Relaxed structures: Pnma CaMnO3(010) on Fd-3m Si(100)

1 cell of CaMnO3(010) on 2 of Si(100), with [100] along [001]; the film is strained by +3.6% and +2.8% in the plane and −2.1% along its normal. The learned potential PET-MAD placed the film on the substrate, for up to three pairs of terminations. DFT then relaxed up to 6 Å on each side of the interface, with the rest of the substrate held and the rest of the film rigid, and the same atoms of each slab alone.

The interface (12 Ca, 4 H, 12 Mn, 36 O and 34 Si atoms), relaxed in r2SCAN+rVV10:
98
Lattice="3.8403 3.8403 0 -3.8403 3.8403 0 0 0 60.48" pbc="T T F"
H -1.918 5.5 7.588
H 1.923 5.5 7.588
H -1.926 3.691 8.738
H 1.915 3.691 8.738
Si -1.92 2.223 8.962
Si 1.92 2.223 8.962
Si -0.001 1.895 10.253
Si -0.001 5.736 10.253
Si 0 3.818 11.609
Si 0 7.658 11.609
Si -1.921 3.842 12.965
Si 1.92 3.842 12.965
Si -1.92 1.92 14.32
Si 1.92 1.92 14.32
Si 0 1.92 15.678
Si 0 5.76 15.678
Si 0 0 17.035
Si 0 3.84 17.035
Si -1.92 3.84 18.393
Si 1.92 3.84 18.393
Si -1.92 1.92 19.751
Si 1.92 1.92 19.751
Si 0 1.92 21.109
Si 0 5.76 21.109
Si 0 0 22.467
Si 0 3.84 22.467
Si -1.92 3.84 23.824
Si 1.92 3.84 23.824
Si -1.92 1.92 25.182
Si 1.92 1.92 25.182
Si 0.005 5.755 26.497
Si -0.002 1.917 26.584
Si -3.766 3.768 27.903
Si -0.072 3.9 27.907
Si 1.921 3.771 29.11
Si -1.913 3.828 29.44
Si -1.225 1.728 30.412
Si 1.153 2.032 30.49
O -1.318 1.44 32.047
O 1.193 2.711 32.011
Mn 3.082 3.223 32.517
Mn -0.916 3.403 32.558
O -0.495 5.176 32.734
O -2.792 3.608 32.764
Ca 1.254 1.5 34.379
O -0.591 2.907 34.353
O 2.589 3.53 34.356
Ca 1.203 5.401 34.374
O -0.609 5.193 35.846
O -2.783 3.53 35.851
Mn -0.835 3.281 36.161
Mn 2.979 3.3 36.154
O -1.111 1.362 36.448
O 1.062 3.024 36.459
Ca 0.899 1.231 37.971
O -1.076 3.621 37.971
Ca 0.942 5.031 37.972
O -0.524 6.891 37.971
O -1.126 1.369 39.511
O 1.066 3.019 39.516
Mn -0.862 3.288 39.785
Mn 2.978 3.288 39.785
O -2.791 3.554 40.054
O -0.599 5.206 40.06
Ca 1.217 1.503 41.598
O -0.646 2.955 41.598
O 2.64 3.526 41.598
Ca 1.173 5.385 41.598
O -2.792 3.555 43.142
O -0.599 5.206 43.138
Mn -0.862 3.288 43.411
Mn 2.978 3.289 43.411
O -1.126 1.37 43.687
O 1.067 3.018 43.68
Ca 0.899 1.231 45.225
O -1.076 3.621 45.224
Ca 0.942 5.031 45.225
O -0.524 6.891 45.224
O -1.126 1.369 46.765
O 1.066 3.019 46.769
Mn -0.862 3.288 47.038
Mn 2.978 3.288 47.038
O -2.791 3.554 47.307
O -0.599 5.206 47.313
Ca 1.21 1.491 48.837
Ca 1.179 5.363 48.839
O -0.649 2.949 48.857
O 2.64 3.509 48.86
O -2.786 3.536 50.406
O -0.617 5.206 50.406
Mn -0.866 3.273 50.705
Mn 2.959 3.288 50.705
O -1.121 1.373 50.927
O 1.058 3.032 50.922
Ca 0.985 1.144 52.296
Ca 0.832 5.132 52.299
O -1.019 3.563 52.506
O -0.594 6.973 52.505

The strained slab of Pnma CaMnO3(010) alone (12 Ca, 12 Mn and 36 O atoms), relaxed in r2SCAN+rVV10:
60
Lattice="3.8403 3.8403 0 -3.8403 3.8403 0 0 0 33.6" pbc="T T F"
O -0.654 0.839 6.818
O 1.525 2.5 6.819
Mn -0.167 2.772 7.161
Mn -0.381 6.827 7.161
O -2.462 2.932 7.29
O -0.222 4.532 7.29
Ca -2.091 4.755 8.767
Ca 1.601 4.904 8.766
O -0.172 2.348 8.887
O -0.804 6.823 8.887
O -2.345 2.995 10.375
O -0.158 4.648 10.37
Mn -0.368 2.767 10.7
Mn -0.389 6.625 10.702
O -0.643 0.831 10.985
O 1.518 2.509 10.983
O -0.615 3.102 12.493
Ca 1.403 4.512 12.494
Ca -2.48 4.551 12.493
O -0.062 6.372 12.493
O -0.664 0.85 14.033
O 1.528 2.499 14.038
Mn -0.401 2.768 14.306
Mn -0.401 6.609 14.306
O -2.33 3.035 14.576
O -0.137 4.687 14.581
O -0.184 2.436 16.119
Ca -2.162 4.824 16.119
Ca 1.635 4.866 16.12
O -0.739 6.847 16.119
O -2.33 3.035 17.663
O -0.137 4.687 17.659
Mn -0.4 2.769 17.933
Mn -0.401 6.61 17.933
O -0.665 0.851 18.209
O 1.529 2.498 18.202
O -0.615 3.102 19.746
Ca 1.403 4.512 19.747
Ca -2.48 4.551 19.747
O -0.062 6.372 19.746
O -0.664 0.85 21.286
O 1.528 2.499 21.291
Mn -0.401 2.768 21.56
Mn -0.401 6.609 21.56
O -2.33 3.035 21.829
O -0.137 4.687 21.835
O -0.187 2.429 23.379
Ca -2.168 4.812 23.359
Ca 1.64 4.843 23.361
O -0.739 6.83 23.381
O -2.324 3.017 24.927
O -0.156 4.687 24.928
Mn -0.405 2.753 25.227
Mn -0.42 6.609 25.227
O -0.66 0.854 25.449
O 1.52 2.513 25.444
Ca -2.394 4.465 26.818
Ca 1.294 4.613 26.821
O -0.557 3.043 27.028
O -0.133 6.453 27.026

The interface (12 Ca, 4 H, 12 Mn, 36 O and 34 Si atoms), relaxed in r2SCAN+rVV10:
98
Lattice="3.8403 3.8403 0 -3.8403 3.8403 0 0 0 60.48" pbc="T T F"
H -1.918 5.5 7.713
H 1.923 5.5 7.713
H -1.926 3.691 8.863
H 1.915 3.691 8.863
Si -1.92 2.223 9.086
Si 1.92 2.223 9.086
Si -0.001 1.895 10.378
Si -0.001 5.736 10.378
Si 0 3.818 11.734
Si 0 7.658 11.734
Si -1.921 3.842 13.09
Si 1.92 3.842 13.09
Si -1.92 1.92 14.445
Si 1.92 1.92 14.445
Si 0 1.92 15.802
Si 0 5.76 15.802
Si 0 0 17.16
Si 0 3.84 17.16
Si -1.92 3.84 18.518
Si 1.92 3.84 18.518
Si -1.92 1.92 19.876
Si 1.92 1.92 19.876
Si 0 1.92 21.233
Si 0 5.76 21.233
Si 0 0 22.591
Si 0 3.84 22.591
Si -1.92 3.84 23.949
Si 1.92 3.84 23.949
Si -1.92 1.92 25.307
Si 1.92 1.92 25.307
Si -0.001 1.921 26.624
Si 0.002 5.761 26.703
Si 0.014 0.057 28.023
Si -0.01 3.785 28.022
Si 1.922 3.835 29.362
Si -1.918 3.851 29.421
Si 1.383 5.74 30.679
Si -1.348 5.787 30.701
O -1.634 1.804 32.096
O 1.689 2.045 32.139
Ca -0.013 0.173 32.844
Ca 0.079 3.693 32.847
O 0.022 5.783 33.875
O -1.877 3.856 34
Mn -1.945 1.945 34.325
O 1.94 3.844 34.34
Mn -1.848 5.739 34.32
O 0.036 1.919 34.407
O -1.545 5.579 36.132
O -2.132 2.261 36.178
Ca -0.103 3.701 36.285
Ca 3.72 3.753 36.285
O 0.035 1.684 37.724
O 1.684 3.874 37.719
Mn -1.893 1.953 37.993
Mn 1.947 1.953 37.993
O -1.63 3.871 38.267
O 0.018 6.06 38.262
O 1.609 2.191 39.806
Ca -3.654 4.009 39.806
Ca 0.142 4.05 39.806
O 2.163 5.461 39.806
O -1.63 3.871 41.346
O 0.018 6.06 41.35
Mn -1.893 1.953 41.619
Mn 1.947 1.954 41.619
O 0.036 1.683 41.888
O 1.683 3.875 41.895
O -2.108 2.287 43.432
Ca -0.089 3.696 43.433
Ca 3.708 3.736 43.433
O -1.555 5.556 43.432
O 0.035 1.684 44.977
O 1.684 3.874 44.972
Mn -1.893 1.953 45.246
Mn 1.947 1.953 45.246
O -1.63 3.871 45.521
O 0.018 6.06 45.515
O 1.609 2.191 47.059
Ca -3.654 4.009 47.059
Ca 0.142 4.05 47.059
O 2.163 5.461 47.059
O -1.632 3.819 48.491
O -0.043 6.074 48.493
Mn -1.824 5.644 48.877
Mn 1.779 5.88 48.879
O 0.237 1.754 49.268
O 1.731 4.101 49.272
O -2.186 2.658 50.672
O -1.205 5.515 50.67
Ca 0.115 3.486 50.85
Ca 3.465 3.976 50.85
O 0.481 1.736 52.34
O 1.714 4.343 52.341
Mn -1.689 5.314 52.429
Mn 1.451 6.013 52.43
O -1.454 3.605 52.978
O -0.258 6.252 52.975

The strained slab of Pnma CaMnO3(010) alone (12 Ca, 12 Mn and 36 O atoms), relaxed in r2SCAN+rVV10:
60
Lattice="3.8403 3.8403 0 -3.8403 3.8403 0 0 0 33.6" pbc="T T F"
O 1.63 2.079 6.568
O 2.078 5.469 6.568
Ca 0.077 0.223 6.814
Ca 0.224 3.917 6.814
O -1.663 3.835 8.122
O -0.004 6.017 8.124
Mn -1.918 1.929 8.366
Mn -1.911 5.762 8.367
O -0.003 1.664 8.659
O 1.664 3.837 8.66
O -2.136 2.247 10.235
O -1.595 5.541 10.233
Ca -0.138 3.673 10.266
Ca 3.672 3.701 10.266
O 0.005 1.65 11.773
O 1.654 3.84 11.768
Mn 1.917 1.919 12.041
Mn 1.917 5.759 12.041
O -1.66 3.837 12.316
O -0.012 6.026 12.31
O 1.579 2.157 13.854
Ca -3.684 3.975 13.854
Ca 0.112 4.016 13.855
O 2.134 5.427 13.854
O -1.659 3.837 15.394
O -0.012 6.026 15.398
Mn 1.917 1.92 15.668
Mn 1.918 5.759 15.668
O 0.006 1.649 15.937
O 1.653 3.841 15.944
O -2.137 2.252 17.481
Ca -0.119 3.662 17.482
Ca 3.678 3.702 17.481
O -1.585 5.522 17.481
O 0.005 1.65 19.026
O 1.654 3.84 19.021
Mn 1.917 1.919 19.294
Mn 1.917 5.759 19.295
O -1.66 3.837 19.569
O -0.012 6.026 19.564
O 1.579 2.157 21.108
Ca -3.684 3.975 21.107
Ca 0.112 4.016 21.108
O 2.134 5.427 21.108
O -1.661 3.785 22.54
O -0.072 6.04 22.542
Mn -1.853 5.61 22.926
Mn 1.75 5.846 22.928
O 0.208 1.72 23.317
O 1.702 4.067 23.32
O -2.216 2.624 24.721
O -1.235 5.481 24.719
Ca 0.085 3.452 24.899
Ca 3.435 3.942 24.898
O 0.452 1.702 26.389
O 1.684 4.309 26.39
Mn -1.719 5.28 26.477
Mn 1.421 5.979 26.478
O -1.484 3.571 27.026
O -0.287 6.218 27.024
